Relaxed point defects in Sr2ZrTiN4 (P4/nmm)

Each is one defect in a periodic cell, named by the atoms that it adds and removes. Nearby atoms may have rearranged, and its site needn't be the most stable one. Unless it was free, the lattice is the bulk crystal's, which may come from another functional.

N in place of one Ti atom (N65Sr32Ti15Zr16, charge -2, atomic moments summing to 0.6 μB), loosely relaxed in r2SCAN:
128
Lattice="7.9133 7.9133 0 -7.9133 7.9133 0 0 0 16.0807" pbc="T T T"
N 0.99 6.928 0.009
N -0.986 8.903 0.004
N 2.963 8.902 0.003
N 0.988 10.877 0.009
N 0.993 3.155 0.306
N -4.755 8.905 0.313
N 6.749 8.903 0.286
N 0.991 14.654 0.298
Ti -0.999 6.914 0.637
Ti 2.977 6.917 0.636
Ti -0.998 10.89 0.635
Ti 2.978 10.889 0.639
Ti -0.982 2.964 0.689
Ti 2.964 2.965 0.691
Ti -4.95 6.929 0.69
Ti -0.981 14.844 0.685
Sr 0.991 0.99 2.173
N -1.048 3.02 2.52
N 3.033 3.033 2.522
N -4.887 6.863 2.521
N -0.992 6.921 2.47
N 2.972 6.919 2.468
N 6.866 6.869 2.517
N -0.996 10.887 2.467
N 2.974 10.885 2.472
Sr -2.965 4.946 2.58
Sr 0.988 4.915 2.565
Sr 4.946 4.949 2.588
Sr -2.997 8.902 2.567
Sr 0.989 8.905 2.556
Sr 4.975 8.903 2.564
Sr 0.99 12.89 2.564
Sr -0.958 2.947 4.981
Sr 2.938 2.944 4.98
Sr -1.002 6.919 4.981
Sr 2.979 6.924 4.98
Sr -4.975 6.953 4.98
Sr -0.996 10.885 4.979
Sr 2.974 10.882 4.983
Sr -0.956 14.866 4.977
N 0.988 0.991 5.236
N -2.97 4.944 5.194
N 0.993 4.946 5.209
N 4.946 4.946 5.205
N -2.981 8.909 5.212
N 0.987 8.899 5.192
N 4.961 8.902 5.209
N 0.986 12.865 5.208
Zr 0.988 0.989 7.24
Zr -2.968 4.945 7.206
Zr 0.99 4.945 7.225
Zr 4.944 4.946 7.217
Zr -2.973 8.905 7.228
Zr 0.988 8.903 7.215
Zr 4.95 8.901 7.225
Zr 0.987 12.86 7.224
N -0.991 4.955 8.032
N 2.968 4.952 8.049
N -2.963 6.922 8.041
N -0.99 8.902 8.039
N 2.967 8.902 8.038
N 4.939 10.882 8.04
N -0.992 12.85 8.044
N 2.968 12.85 8.03
N -0.987 0.987 8.093
N 0.99 2.967 8.096
N 0.988 6.926 8.055
N 4.94 6.921 8.055
N -4.95 8.904 8.094
N -2.964 10.884 8.059
N 0.988 10.879 8.054
N 0.987 14.837 8.094
Zr -1.009 2.989 8.874
Zr 2.981 2.984 8.884
Zr -4.928 6.902 8.876
Zr -0.99 6.927 8.881
Zr 2.964 6.929 8.884
Zr -0.988 10.875 8.886
Zr 2.966 10.877 8.878
Zr -1.006 14.818 8.88
Sr 0.987 0.986 10.773
N -1.015 2.981 10.888
N -4.922 6.9 10.889
N -0.985 6.924 10.904
N 2.962 6.917 10.907
N 6.915 6.921 10.903
N -4.941 10.881 10.908
N -0.989 10.88 10.908
N 2.964 10.884 10.902
Sr -2.964 4.944 11.091
Sr 0.976 4.91 11.121
Sr 4.947 4.947 11.067
Sr -2.988 8.892 11.116
Sr 0.99 8.904 11.113
Sr 4.959 8.906 11.118
Sr 0.993 12.887 11.12
N 0.958 0.97 13.185
Sr -0.994 2.982 13.547
Sr 3.044 3.051 13.543
Sr -4.943 6.909 13.545
Sr -1.011 6.907 13.54
Sr 2.977 6.924 13.538
Sr -0.996 10.88 13.539
Sr 2.987 10.892 13.539
Sr -1.064 14.754 13.537
N -2.969 4.944 13.572
N 0.996 4.858 13.618
N 4.947 4.946 13.566
N -3.069 8.908 13.616
N 0.988 8.901 13.613
N 5.043 8.897 13.615
N 0.983 12.941 13.616
N -6.879 8.894 14.377
Ti -2.968 4.945 15.416
Ti 4.947 4.947 15.421
Ti 0.989 8.902 15.446
Ti 0.99 4.93 15.479
Ti -2.985 8.903 15.476
Ti 4.965 8.902 15.474
Ti 0.99 12.874 15.476
N -1.01 4.967 16.036
N 2.993 4.969 16.027
N -2.945 6.903 16.029
N 4.926 6.904 16.028
N -2.944 10.905 16.022
N 4.924 10.899 16.035
N -1.01 12.84 16.031
N 2.989 12.835 16.035

Sr in place of one N atom (N63Sr33Ti16Zr16, charge +3), loosely relaxed in r2SCAN:
128
Lattice="7.9133 7.9133 0 -7.9133 7.9133 0 0 0 16.0807" pbc="T T T"
N 2.967 4.966 0.04
N 2.967 8.902 -0.001
N 2.967 12.839 0.039
N -2.95 2.952 0.062
N -0.989 4.945 0.056
N 0.971 6.94 0.062
N 4.963 6.94 0.063
N 0.971 10.865 0.063
N -0.99 12.859 0.056
Ti -0.981 2.954 0.672
Ti 2.967 3.051 0.682
Ti -4.946 6.84 0.684
Ti -0.998 6.937 0.672
Ti 2.967 6.937 0.688
Ti 6.933 6.937 0.672
Ti -0.998 10.867 0.672
Ti 2.967 10.868 0.688
N -0.97 2.943 2.48
N -4.945 6.935 2.489
N -1.008 6.946 2.48
N 2.968 6.928 2.499
N 6.941 6.947 2.481
N -4.947 10.867 2.486
N -1.006 10.857 2.481
N 2.966 10.876 2.499
Sr 0.972 0.986 2.641
Sr -2.964 4.938 2.646
Sr 4.948 4.949 2.646
Sr 0.986 4.952 2.646
Sr -2.95 8.903 2.641
Sr 1.007 8.901 2.636
Sr 4.928 8.903 2.636
Sr 0.985 12.854 2.645
Sr -1.009 2.97 5.04
Sr -0.97 6.924 5.039
Sr 2.964 6.913 5.048
Sr 6.911 6.923 5.04
Sr -4.949 6.961 5.018
Sr -4.944 10.846 5.015
Sr -0.976 10.883 5.041
Sr 2.97 10.892 5.047
N 1.013 4.885 5.187
N -2.992 5.008 5.188
N 0.997 8.906 5.209
N 4.937 8.901 5.209
N -2.993 12.803 5.187
N 1.014 12.915 5.187
N 0.943 0.993 5.262
N -2.923 8.901 5.263
Zr 1.012 4.884 7.203
Zr -2.991 5.009 7.204
Zr 1.023 8.903 7.225
Zr 4.911 8.903 7.225
Zr -2.991 12.797 7.203
Zr 1.012 12.922 7.203
Zr 0.957 0.989 7.281
Zr -2.936 8.902 7.281
N -0.989 4.946 7.936
N 1.034 6.882 7.94
N 4.901 6.882 7.94
N 1.035 10.923 7.941
N 4.901 10.923 7.941
N -0.989 12.859 7.936
N -4.946 8.904 8.026
N 2.967 4.872 8.068
N -4.946 5.018 8.069
N -0.928 8.903 8.146
N 6.862 8.903 8.147
N 0.957 2.94 8.186
N -2.935 6.952 8.187
N 2.967 8.902 8.161
N -2.936 10.853 8.186
N 0.956 14.865 8.187
Zr -1.072 3.017 8.84
Zr -0.906 6.875 8.841
Zr 6.84 6.875 8.841
Zr -0.906 10.931 8.839
Zr 2.967 6.874 8.857
Zr -4.946 6.955 8.932
Zr -4.946 10.851 8.938
Zr 2.967 10.929 8.859
Sr 0.461 0.987 10.841
Sr -2.44 8.902 10.841
N -1.112 2.99 10.873
N -0.863 6.902 10.875
N 2.968 6.895 10.892
N 6.796 6.901 10.875
N -0.864 10.903 10.873
N 2.967 10.914 10.894
N 2.966 3.024 10.982
N -4.944 6.864 10.977
Sr 1.115 8.903 11.049
Sr 4.819 8.905 11.049
Sr 1 4.938 11.088
Sr 4.935 4.937 11.088
Sr -2.973 4.952 11.089
Sr 0.994 12.868 11.09
Sr -4.947 8.901 12.261
N 0.86 0.99 13.521
Sr -1.035 2.972 13.488
Sr -0.945 6.92 13.488
Sr 6.879 6.921 13.488
Sr 2.967 6.999 13.517
N -2.84 8.902 13.522
Sr 2.967 10.806 13.518
Sr -0.944 10.885 13.487
N 1.02 8.902 13.626
N 4.913 8.903 13.627
Sr 2.967 3.421 13.715
N -2.956 4.88 13.674
N 0.976 5.012 13.674
N 4.958 5.012 13.673
Sr -4.946 6.472 13.713
N 0.976 12.794 13.675
Ti 0.89 0.989 15.363
Ti -2.869 8.902 15.364
Ti -2.931 4.9 15.497
Ti 0.953 4.991 15.497
Ti 4.981 4.991 15.496
Ti 0.997 8.903 15.451
Ti 4.937 8.902 15.451
Ti 0.952 12.814 15.498
N -0.975 0.989 16.017
N -1.005 8.902 16.017
N 1.058 2.913 16.052
N -6.855 6.979 16.052
N -3.038 6.979 16.052
N -3.037 10.826 16.052

Sr in place of one N atom (N63Sr33Ti16Zr16, charge +5), loosely relaxed in r2SCAN:
128
Lattice="7.9133 7.9133 0 -7.9133 7.9133 0 0 0 16.0807" pbc="T T T"
N -2.955 6.939 0.018
N 1.031 6.937 0.017
N -2.955 10.866 0.018
N 1.031 10.867 0.017
Ti -0.968 2.964 0.605
Ti -4.94 6.938 0.624
Ti -0.959 6.926 0.633
Ti 3.015 6.933 0.627
Ti -4.94 10.866 0.624
Ti -0.96 10.878 0.633
Ti 3.015 10.871 0.627
Ti -0.968 14.84 0.605
N -0.979 2.956 2.414
N 2.966 2.965 2.441
N -4.951 6.926 2.442
N -0.956 6.9 2.448
N 3.019 6.924 2.443
N -0.96 10.905 2.448
N 3.023 10.88 2.443
N -0.976 14.848 2.414
Sr 1.02 4.939 2.537
Sr -2.957 4.954 2.54
Sr -6.898 8.905 2.52
Sr -2.929 8.9 2.515
Sr 1.019 8.905 2.527
Sr 4.948 8.9 2.529
Sr -2.957 12.856 2.54
Sr 1.02 12.861 2.537
Sr -1.012 2.963 4.897
Sr -4.909 6.902 4.919
Sr -0.915 6.9 4.925
Sr 2.986 6.933 4.931
Sr 6.89 6.934 4.897
Sr -4.92 10.904 4.919
Sr -0.906 10.907 4.924
Sr 2.974 10.876 4.931
N -6.886 8.899 5.121
N -2.875 8.907 5.086
N 1.043 8.9 5.132
N -2.943 4.896 5.19
N 1.013 4.895 5.182
N 4.97 4.991 5.192
N 4.917 8.909 5.176
N 1.011 12.921 5.182
Zr 0.863 0.99 7.096
Zr -2.777 8.904 7.052
Zr 1.032 8.903 7.128
Zr -2.937 4.903 7.176
Zr 1.007 4.896 7.169
Zr 4.977 4.992 7.178
Zr 4.903 8.903 7.177
Zr 1.007 12.91 7.168
N 0.984 6.885 7.903
N -3.031 7.017 7.932
N -0.942 8.903 7.942
N 6.911 8.903 7.895
N -3.03 10.791 7.931
N 0.984 10.921 7.904
N -0.961 4.891 8.033
N -0.961 12.916 8.035
N 1.155 2.803 8.095
N -4.924 4.944 8.064
N 2.989 4.95 8.065
N 4.946 6.94 8.096
N -6.759 7.09 8.095
N 2.948 8.903 8.103
N 4.946 10.868 8.095
Zr -0.958 6.909 8.807
Zr 2.919 6.914 8.849
Zr -0.958 10.897 8.807
Zr 2.919 10.892 8.849
Zr -0.983 2.929 8.881
Zr 3.052 3.126 8.902
Zr -4.862 6.767 8.903
Zr 6.93 6.964 8.881
N -0.948 6.941 10.807
N -0.954 10.864 10.808
N -0.979 2.989 10.893
N -4.822 6.903 10.893
N 2.874 6.915 10.863
Sr 4.422 8.901 10.907
N -4.818 10.902 10.892
N 2.879 10.891 10.862
N -0.975 14.816 10.893
Sr -6.382 8.903 10.964
Sr -2.931 4.924 11.115
Sr 0.993 4.99 11.113
Sr -2.807 8.9 11.113
Sr 0.924 8.906 11.104
Sr 0.994 12.809 11.114
Sr -2.932 12.887 11.115
Sr 6.915 8.904 12.268
Sr -4.893 6.909 13.543
Sr 2.975 6.92 13.532
Sr -0.957 6.996 13.544
N -6.816 8.902 13.507
N 4.852 8.904 13.513
Sr -0.955 10.808 13.545
Sr -4.895 10.896 13.543
Sr 2.972 10.884 13.532
N -2.942 5.018 13.613
N 1.024 5.022 13.614
N -2.922 8.903 13.606
N 1.006 8.901 13.61
N -2.942 12.786 13.613
N 1.024 12.784 13.615
Sr -0.952 3.425 13.71
Sr -0.952 14.38 13.71
Ti -2.969 4.99 15.448
Ti 1.048 4.991 15.45
Ti -6.91 8.902 15.36
Ti -2.949 8.903 15.434
Ti 1.028 8.903 15.438
Ti 4.972 8.903 15.361
Ti -2.97 12.815 15.447
Ti 1.048 12.814 15.45
N -0.966 0.989 15.97
N -2.93 2.974 15.999
N 1.002 2.972 16
N -0.962 4.96 16.022
N -6.912 6.919 16.001
N 4.983 6.917 15.998
N -4.947 8.902 16.041
N -0.961 8.902 16.049
N -0.962 12.845 16.022
N -4.918 4.949 16.076
N 2.995 4.943 16.076
N 3.021 8.903 16.059

Sr in place of one N atom (N63Sr33Ti16Zr16, charge +4, atomic moments summing to 0.5 μB), loosely relaxed in r2SCAN:
128
Lattice="7.9133 7.9133 0 -7.9133 7.9133 0 0 0 16.0807" pbc="T T T"
N 2.967 8.902 0
N -2.949 2.953 0.059
N -0.99 4.946 0.059
N 2.967 4.973 0.062
N 0.97 6.939 0.059
N 4.965 6.939 0.06
N 0.97 10.866 0.059
N 2.967 12.832 0.061
N -0.99 12.859 0.059
Ti -0.987 2.955 0.677
Ti 2.967 3.099 0.698
Ti -4.946 6.791 0.7
Ti -0.993 6.936 0.677
Ti 2.967 6.949 0.698
Ti 6.927 6.936 0.677
Ti -0.993 10.868 0.677
Ti 2.967 10.855 0.697
N -0.976 2.939 2.478
N -4.947 6.93 2.496
N -1.002 6.949 2.479
N 2.966 6.939 2.503
N 6.939 6.95 2.479
N -4.944 10.871 2.494
N -1.005 10.853 2.479
N 2.968 10.866 2.501
Sr 0.956 0.989 2.663
Sr -2.963 4.929 2.669
Sr 0.985 4.959 2.669
Sr 4.949 4.963 2.669
Sr -2.934 8.899 2.663
Sr 1.01 8.904 2.653
Sr 4.923 8.901 2.653
Sr 0.984 12.84 2.669
Sr -4.944 6.947 5.035
Sr -4.951 10.862 5.033
Sr -1.003 2.969 5.057
Sr -0.98 6.926 5.057
Sr 2.972 6.911 5.063
Sr 6.906 6.924 5.057
Sr -0.969 10.88 5.056
Sr 2.964 10.892 5.061
N 1.007 4.897 5.191
N -2.988 4.997 5.192
N 0.997 8.899 5.212
N 4.938 8.906 5.212
N -2.985 12.802 5.191
N 1.009 12.916 5.191
N 0.95 0.988 5.257
N -2.93 8.908 5.258
Zr 1.012 4.882 7.207
Zr -2.991 5.01 7.207
Zr 1.023 8.903 7.228
Zr 4.912 8.903 7.228
Zr -2.99 12.795 7.207
Zr 1.012 12.923 7.207
Zr 0.956 0.989 7.277
Zr -2.935 8.902 7.277
N -0.989 4.945 7.934
N 1.033 6.881 7.941
N 4.902 6.881 7.941
N 1.034 10.924 7.942
N 4.901 10.924 7.941
N -0.989 12.858 7.935
N -4.946 8.903 8.026
N 2.967 4.873 8.069
N -4.946 5.019 8.07
N -0.93 8.902 8.147
N 6.864 8.902 8.148
N 0.958 2.937 8.186
N -6.955 6.955 8.186
N -2.937 6.955 8.187
N 2.967 8.903 8.162
N -2.937 10.85 8.187
Zr -1.072 3.017 8.835
Zr -0.908 6.873 8.835
Zr 6.843 6.873 8.835
Zr -0.906 10.93 8.835
Zr 2.967 6.875 8.854
Zr -4.946 6.955 8.934
Zr -4.946 10.851 8.933
Zr 2.968 10.929 8.856
Sr 0.457 0.987 10.823
Sr -2.435 8.899 10.824
N -1.111 2.992 10.869
N -0.861 6.899 10.869
N 2.966 6.896 10.89
N 6.797 6.899 10.869
N -0.87 10.907 10.868
N 2.968 10.917 10.892
N 2.968 3.032 10.98
N -4.946 6.854 10.981
Sr 1.109 8.909 11.027
Sr 4.825 8.906 11.028
Sr 0.997 4.938 11.077
Sr 4.937 4.941 11.077
Sr -2.968 4.953 11.076
Sr 0.99 12.865 11.076
Sr -4.946 8.9 12.24
N 0.867 0.99 13.519
Sr -1.049 2.975 13.459
Sr -0.934 6.918 13.46
Sr 6.867 6.918 13.46
Sr 2.968 6.999 13.496
N -2.847 8.904 13.52
Sr 2.967 10.803 13.496
Sr -0.93 10.887 13.459
N 1.027 8.901 13.619
N 4.907 8.902 13.62
Sr 2.967 3.43 13.692
N -2.962 4.877 13.68
N 0.98 5.016 13.682
N 4.954 5.015 13.681
Sr -4.946 6.466 13.693
N 0.982 12.79 13.681
Ti 0.844 0.989 15.355
Ti -2.823 8.902 15.356
Ti 1.005 8.903 15.438
Ti 4.929 8.902 15.439
Ti -2.933 4.891 15.496
Ti 0.954 5.001 15.498
Ti 4.981 5.001 15.497
Ti 0.954 12.804 15.497
N -0.986 0.989 16.003
N -0.993 8.902 16.003
N 1.082 2.887 16.053
N -6.831 7.004 16.053
N -3.062 7.004 16.054
N -3.061 10.801 16.053

Sr in place of one Zr atom (N64Sr33Ti16Zr15, charge -1, atomic moments summing to 0.7 μB), relaxed in r2SCAN:
128
Lattice="7.9133 7.9133 0 -7.9133 7.9133 0 0 0 16.0807" pbc="T T T"
N 0.99 6.928 0.011
N -0.985 8.903 0.004
N 2.965 8.902 0.005
N 0.99 10.878 0.009
Ti -0.994 2.973 0.617
Ti 2.973 2.972 0.617
Ti -4.941 6.92 0.618
Ti -0.985 6.927 0.647
Ti 2.966 6.927 0.647
Ti 6.92 6.919 0.618
Ti -0.985 10.877 0.646
Ti 2.966 10.877 0.646
Sr 0.99 0.989 2.427
N -0.999 2.977 2.436
N -4.935 6.914 2.437
N 6.915 6.913 2.437
N -4.934 10.889 2.436
Sr -2.968 4.947 2.546
Sr 4.947 4.946 2.546
N -0.987 6.924 2.475
N 2.968 6.924 2.475
N -0.988 10.879 2.474
N 2.969 10.879 2.474
Sr 0.99 4.938 2.58
Sr -2.972 8.901 2.58
Sr 0.99 8.901 2.586
Sr 4.953 8.901 2.58
Sr 0.99 12.862 2.577
N -6.923 8.892 4.778
Sr -1.025 3.007 4.944
Sr 3.004 3.006 4.944
Sr -4.913 6.89 4.946
Sr -1.022 14.802 4.946
Sr -1 6.918 5.029
Sr 2.982 6.916 5.029
Sr -0.997 10.892 5.027
Sr 2.978 10.893 5.027
N -2.967 4.946 5.126
N -2.966 12.856 5.126
N 0.99 4.862 5.199
N -3.045 8.903 5.2
N 0.992 8.899 5.179
N 5.027 8.903 5.201
N 0.99 12.931 5.192
Sr 0.987 0.999 7.121
Zr -2.969 4.947 7.174
Zr 0.991 8.902 7.211
Zr -2.964 12.858 7.174
Zr 0.99 12.886 7.246
Zr 0.99 4.918 7.253
Zr -2.995 8.903 7.252
Zr 4.976 8.903 7.253
N -2.98 2.988 8.004
N -4.929 4.935 7.992
N -1.008 4.959 7.989
N 2.988 4.957 7.989
N -2.956 6.907 8.007
N 0.991 6.92 8.031
N 4.936 6.905 8.003
N -0.99 8.902 8.023
N 2.972 8.902 8.027
N -2.953 10.899 8.008
N 0.991 10.884 8.028
N -1.004 12.846 7.991
N -4.832 8.905 8.333
N 6.808 8.905 8.343
N 0.989 14.725 8.325
N 0.989 3.089 8.353
Zr -0.997 6.915 8.848
Zr 2.978 6.914 8.847
Zr -0.995 10.889 8.848
Zr 2.976 10.89 8.848
Zr -1.02 3.001 8.947
Zr 2.999 2.999 8.946
Zr -4.92 6.897 8.94
Zr -1.015 14.808 8.941
N -0.987 6.923 10.879
N 2.969 6.921 10.879
N -0.982 10.877 10.88
N 2.963 10.88 10.88
Sr 0.989 0.991 10.954
N -1.046 3.024 10.976
N -4.893 6.87 10.97
N -4.888 10.935 10.975
N -1.041 14.781 10.971
Sr -2.969 4.946 11.104
Sr 0.989 4.931 11.053
Sr -2.983 8.905 11.052
Sr 0.991 8.901 11.05
Sr 4.962 8.905 11.051
Sr -2.964 12.857 11.104
Sr 0.989 12.877 11.056
Sr -0.986 2.967 13.492
Sr 2.966 2.965 13.492
Sr -4.951 6.931 13.49
Sr -0.987 6.926 13.476
Sr 2.968 6.926 13.476
Sr 6.931 6.93 13.49
Sr -0.988 10.881 13.476
Sr 2.97 10.881 13.476
N 0.989 0.991 13.573
N -2.968 4.949 13.617
N 4.947 4.947 13.617
N 0.99 4.966 13.608
N -2.949 8.902 13.607
N 0.99 8.903 13.607
N 4.929 8.902 13.607
N 0.99 12.841 13.608
Ti 0.99 0.99 15.39
Ti -2.967 4.948 15.43
Ti 4.947 4.947 15.43
Ti 0.99 4.952 15.426
Ti -2.962 8.903 15.425
Ti 0.99 8.903 15.432
Ti 4.942 8.903 15.425
Ti 0.99 12.855 15.426
N -4.946 8.903 16.049
N -0.988 0.99 16.051
N 0.99 2.967 16.054
N 2.968 4.95 16.074
N -0.988 4.951 16.074
N -6.923 6.926 16.055
N -2.963 6.925 16.079
N 4.943 6.925 16.077
N -2.963 10.881 16.078
N 4.943 10.881 16.077
N -0.988 12.855 16.074
N 2.968 12.856 16.075

Sr in place of one Ti atom (N64Sr33Ti15Zr16, charge -2), relaxed in r2SCAN:
128
Lattice="7.9133 7.9133 0 -7.9133 7.9133 0 0 0 16.0807" pbc="T T T"
N 0.989 6.928 -0.001
N 0.989 10.875 0
N 0.988 3.151 0.333
N -4.759 8.9 0.331
N 6.735 8.9 0.337
N 0.989 14.648 0.338
Ti -0.996 6.917 0.643
Ti 2.974 6.916 0.641
Ti -0.997 10.885 0.644
Ti 2.974 10.886 0.644
Ti -1.026 3.003 0.737
Ti 3.003 3.002 0.736
Ti -4.911 6.886 0.737
Ti -1.026 14.798 0.738
N -0.982 6.933 2.473
N 2.96 6.931 2.471
Sr -6.925 8.9 2.501
N -0.98 10.87 2.474
N 2.958 10.871 2.474
N -1.066 3.046 2.565
N 3.043 3.044 2.564
Sr -2.967 4.944 2.595
Sr 0.988 4.935 2.568
N -4.866 6.844 2.565
N 6.843 6.843 2.565
Sr -2.982 8.903 2.567
Sr 0.99 8.899 2.561
Sr 4.958 8.903 2.568
Sr -2.969 12.855 2.595
Sr 0.988 12.87 2.568
Sr -0.992 2.973 5.024
Sr -4.947 6.926 5.025
Sr -0.988 6.921 4.972
Sr 2.964 6.929 4.97
Sr -4.945 10.879 5.024
Sr -0.991 10.883 4.974
Sr 2.968 10.874 4.974
Sr -0.989 14.832 5.025
N 0.984 0.989 5.166
N -2.972 4.946 5.18
N 4.941 4.946 5.18
N 0.991 4.96 5.186
N -2.952 8.902 5.186
N 0.984 8.904 5.195
N 4.935 8.901 5.186
N 0.992 12.842 5.186
Zr 0.988 0.988 7.186
Zr -2.969 4.944 7.189
Zr 4.945 4.945 7.189
Zr 0.988 4.956 7.197
Zr -2.96 8.901 7.198
Zr 0.988 8.901 7.215
Zr 4.936 8.901 7.198
Zr 0.988 12.847 7.198
N 0.988 2.972 8.013
N -0.992 4.954 8.001
N 2.968 4.955 7.999
N -2.959 6.92 8.01
N 4.936 6.921 8.012
N -4.943 8.901 8.006
N -0.987 8.901 8.047
N 2.963 8.901 8.047
N 6.919 8.901 8.007
N -2.958 10.881 8.01
N 4.935 10.881 8.012
N -0.992 12.846 8.002
N 2.968 12.846 8.001
N 0.988 14.831 8.012
N 0.988 6.927 8.06
N 0.988 10.874 8.06
Zr -1.005 2.982 8.825
Zr 2.982 2.982 8.823
Zr -4.932 6.906 8.822
Zr -1.005 14.819 8.824
Zr -0.993 6.921 8.865
Zr 2.969 6.921 8.865
Zr -0.992 10.88 8.867
Zr 2.968 10.88 8.867
N -1.058 3.028 10.826
N 3.036 3.035 10.823
N -4.885 6.854 10.823
Sr -6.924 8.901 10.794
N -1.05 14.774 10.825
N -0.98 6.932 10.89
N 2.957 6.924 10.89
N -0.987 10.868 10.892
N 2.965 10.875 10.892
Sr -2.965 4.95 11.069
Sr 0.985 4.944 11.098
Sr 4.948 4.948 11.07
Sr -2.968 8.895 11.097
Sr 0.994 8.904 11.098
Sr 4.937 8.894 11.1
Sr 0.985 12.849 11.098
N -6.911 8.913 13.056
Sr -0.942 2.923 13.383
Sr 2.916 2.917 13.379
Sr -4.989 6.968 13.379
Sr 6.96 6.961 13.382
Sr -1.012 6.903 13.53
Sr 2.989 6.904 13.53
Sr -1.011 10.898 13.532
Sr 2.986 10.898 13.532
N -2.968 4.944 13.577
N 0.988 4.896 13.629
N -3.022 8.902 13.629
N 0.989 8.901 13.603
N 5.004 8.902 13.631
N -2.964 12.861 13.578
N 0.988 12.913 13.63
Sr 0.986 0.985 15.354
Ti -2.968 4.945 15.413
Ti 4.946 4.944 15.414
Ti 0.989 8.902 15.431
Ti 0.988 4.946 15.48
Ti -2.967 8.901 15.48
Ti 4.945 8.902 15.482
Ti 0.989 12.857 15.481
N -4.924 4.923 16.074
N -1.011 4.966 16.074
N 2.988 4.965 16.073
N -2.945 6.902 16.074
N 4.923 6.901 16.075
N -0.984 8.901 16.075
N 2.962 8.902 16.075
N -2.945 10.9 16.075
N 4.923 10.901 16.074
N -1.011 12.836 16.073

Sr in place of one Ti atom (N64Sr33Ti15Zr16, charge -1, atomic moments summing to 0.7 μB), loosely relaxed in r2SCAN:
128
Lattice="7.9133 7.9133 0 -7.9133 7.9133 0 0 0 16.0807" pbc="T T T"
N 0.988 3.13 0.298
N -4.781 8.9 0.297
N 6.757 8.9 0.301
N 0.988 14.67 0.303
Ti -0.996 6.917 0.64
Ti 2.973 6.916 0.64
Ti -0.996 10.886 0.64
Ti 2.974 10.886 0.639
Ti -1.021 2.998 0.726
Ti 2.997 2.997 0.725
Ti -4.915 6.891 0.726
Ti -1.022 14.803 0.727
Sr 0.987 0.989 2.514
N -0.982 6.928 2.467
N 2.959 6.93 2.468
N -4.875 10.949 2.549
N -0.986 10.875 2.467
N 2.963 10.872 2.467
N -1.062 3.039 2.55
Sr -2.969 4.947 2.601
Sr 0.99 4.929 2.572
Sr 4.942 4.946 2.601
N -4.876 6.852 2.55
Sr -2.981 8.899 2.572
Sr 0.987 8.904 2.559
Sr 4.96 8.899 2.572
Sr 0.99 12.868 2.572
N -1.061 14.762 2.551
Sr -0.986 2.966 5.019
Sr 2.963 2.972 5.018
Sr -4.939 6.92 5.019
Sr -0.995 6.929 4.979
Sr 2.973 6.921 4.98
Sr 6.916 6.926 5.019
Sr -0.983 10.876 4.98
Sr 2.961 10.884 4.979
N -2.966 4.942 5.186
N 0.985 4.96 5.192
N -6.923 8.897 5.173
N -2.962 8.907 5.193
N 0.992 8.898 5.187
N 4.932 8.908 5.194
N -2.966 12.854 5.186
N 0.985 12.855 5.192
Zr 0.988 0.988 7.189
Zr -2.968 4.945 7.195
Zr 4.944 4.944 7.195
Zr 0.988 4.951 7.205
Zr -2.962 8.901 7.206
Zr 0.988 8.901 7.21
Zr 4.938 8.901 7.207
Zr 0.988 12.851 7.205
N -0.989 0.987 8.031
N 0.988 2.965 8.038
N -0.992 4.952 8.017
N 2.968 4.952 8.017
N -6.925 6.924 8.039
N -2.961 6.921 8.028
N 4.938 6.92 8.028
N -4.949 8.901 8.027
N -0.987 8.901 8.042
N 2.964 8.901 8.043
N -2.961 10.881 8.027
N 4.938 10.882 8.027
N -0.992 12.85 8.017
N 2.968 12.85 8.018
N 0.988 6.926 8.053
N 0.988 10.877 8.054
Zr -1.004 2.981 8.837
Zr 2.981 2.98 8.837
Zr -4.933 6.908 8.838
Zr -1.004 14.821 8.838
Zr -0.988 6.924 8.869
Zr 2.965 6.924 8.869
Zr -0.989 10.877 8.869
Zr 2.966 10.877 8.869
Sr -6.926 8.897 10.796
N -1.024 2.999 10.85
N 3.001 3.002 10.85
N -4.91 6.885 10.851
N -0.988 6.926 10.896
N 2.965 6.923 10.896
N 6.888 6.887 10.851
N -0.985 10.874 10.896
N 2.963 10.876 10.896
Sr -2.967 4.942 11.039
Sr -2.968 12.854 11.039
Sr 0.987 4.951 11.087
Sr -2.965 8.902 11.088
Sr 0.99 8.899 11.091
Sr 4.937 8.902 11.088
Sr 0.987 12.851 11.088
N -6.917 8.907 13.061
Sr -1.045 3.022 13.41
Sr -4.891 6.87 13.411
Sr -4.892 10.93 13.41
Sr -1.046 14.778 13.412
Sr -0.993 6.918 13.53
Sr 2.97 6.919 13.53
Sr -0.997 10.884 13.53
Sr 2.974 10.883 13.53
N -2.968 4.946 13.57
N 0.989 4.878 13.621
N 4.945 4.946 13.57
N -3.035 8.9 13.623
N 0.988 8.903 13.603
N 5.018 8.9 13.624
N 0.989 12.926 13.623
Sr 0.986 0.985 15.297
Ti -2.968 4.945 15.417
Ti 4.945 4.944 15.417
Ti 0.989 8.902 15.433
Ti 0.989 4.941 15.472
Ti -2.971 8.901 15.474
Ti 4.949 8.901 15.474
Ti 0.989 12.862 15.473
N -2.987 2.987 16.059
N -4.925 4.927 16.059
N -1.01 4.962 16.059
N 2.987 4.962 16.059
N -2.948 6.902 16.06
N 0.989 6.925 16.072
N 4.926 6.902 16.06
N -0.987 8.901 16.068
N 2.965 8.901 16.068
N -2.949 10.9 16.061
N 0.989 10.878 16.072
N -1.011 12.84 16.059
